Relaxed crystal structures

ZnAl (P4/nmm), relaxed in r2SCAN:
{"group": "P4/nmm", "origin": 2, "cell": {"a": 2.791, "c": 7.773}, "sites": [["Zn", "2c", 0.25, 0.25, 0.1191], ["Al", "2c", 0.25, 0.25, 0.6324]]}

GaAl (P4/nmm), relaxed in r2SCAN:
{"group": "P4/nmm", "origin": 2, "cell": {"a": 2.842, "c": 8.26}, "sites": [["Ga", "2c", 0.25, 0.25, 0.1338], ["Al", "2c", 0.25, 0.25, 0.6191]]}

GaAl (P4/nmm), relaxed in revTPSS:
{"group": "P4/nmm", "origin": 2, "cell": {"a": 2.86, "c": 8.136}, "sites": [["Ga", "2c", 0.25, 0.25, 0.1301], ["Al", "2c", 0.25, 0.25, 0.6211]]}

GaAl (Cmcm), relaxed in r2SCAN:
{"group": "Cmcm", "cell": {"a": 2.826, "b": 16.517, "c": 2.869}, "sites": [["Ga", "4c", 0, 0.0705, 0.25], ["Al", "4c", 0, 0.3093, 0.25]]}

Sc3Ga4Al7 (C2/m), relaxed in r2SCAN:
{"group": "C2/m", "cell": {"a": 5.74, "b": 5.769, "c": 14.594, "beta": 95.11}, "sites": [["Sc", "2a", 0, 0, 0], ["Sc", "4i", 0.0623, 0, 0.2821], ["Al", "2b", 0, 0.5, 0], ["Al", "4i", 0.5621, 0, 0.2802], ["Al", "8j", 0.2818, 0.2498, 0.1413], ["Ga", "8j", 0.3508, 0.2498, 0.4226]]}

Sc3Ga4Al7 (P4/mmm), relaxed in r2SCAN:
{"group": "P4/mmm", "cell": {"a": 4.096, "c": 14.548}, "sites": [["Sc", "1a", 0, 0, 0], ["Sc", "2g", 0, 0, 0.2772], ["Al", "1c", 0.5, 0.5, 0], ["Al", "2h", 0.5, 0.5, 0.2824], ["Al", "4i", 0, 0.5, 0.1399], ["Ga", "4i", 0, 0.5, 0.415]]}

Sc2Ga2Al5 (P4/mmm), relaxed in r2SCAN:
{"group": "P4/mmm", "cell": {"a": 4.091, "c": 18.658}, "sites": [["Sc", "2g", 0, 0, 0.1096], ["Sc", "2g", 0, 0, 0.3262], ["Al", "2f", 0, 0.5, 0], ["Al", "2h", 0.5, 0.5, 0.1097], ["Al", "2h", 0.5, 0.5, 0.3301], ["Al", "4i", 0, 0.5, 0.2188], ["Ga", "4i", 0, 0.5, 0.4337]]}

Ti2Ga2Al5 (I4/mmm), relaxed in r2SCAN:
{"group": "I4/mmm", "cell": {"a": 3.856, "c": 38.472}, "sites": [["Ti", "4e", 0, 0, 0.0832], ["Ti", "4e", 0, 0, 0.3056], ["Al", "4e", 0, 0, 0.4137], ["Al", "4e", 0, 0, 0.1952], ["Al", "8g", 0, 0.5, 0.1395], ["Al", "4d", 0, 0.5, 0.25], ["Ga", "8g", 0, 0.5, 0.0325]]}

Al16GeSb15 (I-43m), relaxed in revTPSS:
{"group": "I-43m", "cell": {"a": 12.364}, "sites": [["Ge", "2a", 0, 0, 0], ["Sb", "6b", 0, 0.5, 0.5], ["Sb", "24g", 0.2478, 0.2478, 0.0016], ["Al", "8c", 0.1155, 0.1155, 0.1155], ["Al", "24g", 0.3741, 0.3741, 0.1257]]}

Zn5Al9 (R-3m), relaxed in r2SCAN:
{"group": "R-3m", "cell": {"a": 5.62, "c": 47.348}, "sites": [["Al", "3a", 0, 0, 0], ["Al", "9e", 0.5, 0, 0], ["Zn", "6c", 0, 0, 0.2847], ["Al", "18h", 0.1669, 0.8331, 0.0486], ["Al", "6c", 0, 0, 0.4306], ["Al", "18h", 0.8334, 0.1666, 0.097], ["Zn", "6c", 0, 0, 0.144], ["Zn", "18h", 0.4998, 0.5002, 0.144]]}

Ti2GaAl5Ge (I-4m2), relaxed in r2SCAN:
{"group": "I-4m2", "cell": {"a": 3.862, "c": 38.319}, "sites": [["Ti", "4e", 0, 0, 0.0824], ["Ti", "4e", 0, 0, 0.3058], ["Al", "4e", 0, 0, 0.4123], ["Al", "4e", 0, 0, 0.1955], ["Al", "4f", 0, 0.5, 0.1399], ["Al", "4f", 0, 0.5, 0.8601], ["Al", "2c", 0, 0.5, 0.25], ["Al", "2d", 0, 0.5, 0.75], ["Ga", "4f", 0, 0.5, 0.0315], ["Ge", "4f", 0, 0.5, 0.9666]]}

ZnAl (R-3m), relaxed in r2SCAN:
{"group": "R-3m", "cell": {"a": 2.781, "c": 54.056}, "sites": [["Al", "6c", 0, 0, 0.0649], ["Al", "6c", 0, 0, 0.355], ["Zn", "6c", 0, 0, 0.1466], ["Zn", "6c", 0, 0, 0.2267]]}

ZnAl (R-3m), relaxed in r2SCAN:
{"group": "R-3m", "cell": {"a": 2.787, "c": 27.122}, "sites": [["Zn", "6c", 0, 0, 0.1263], ["Al", "6c", 0, 0, 0.2903]]}
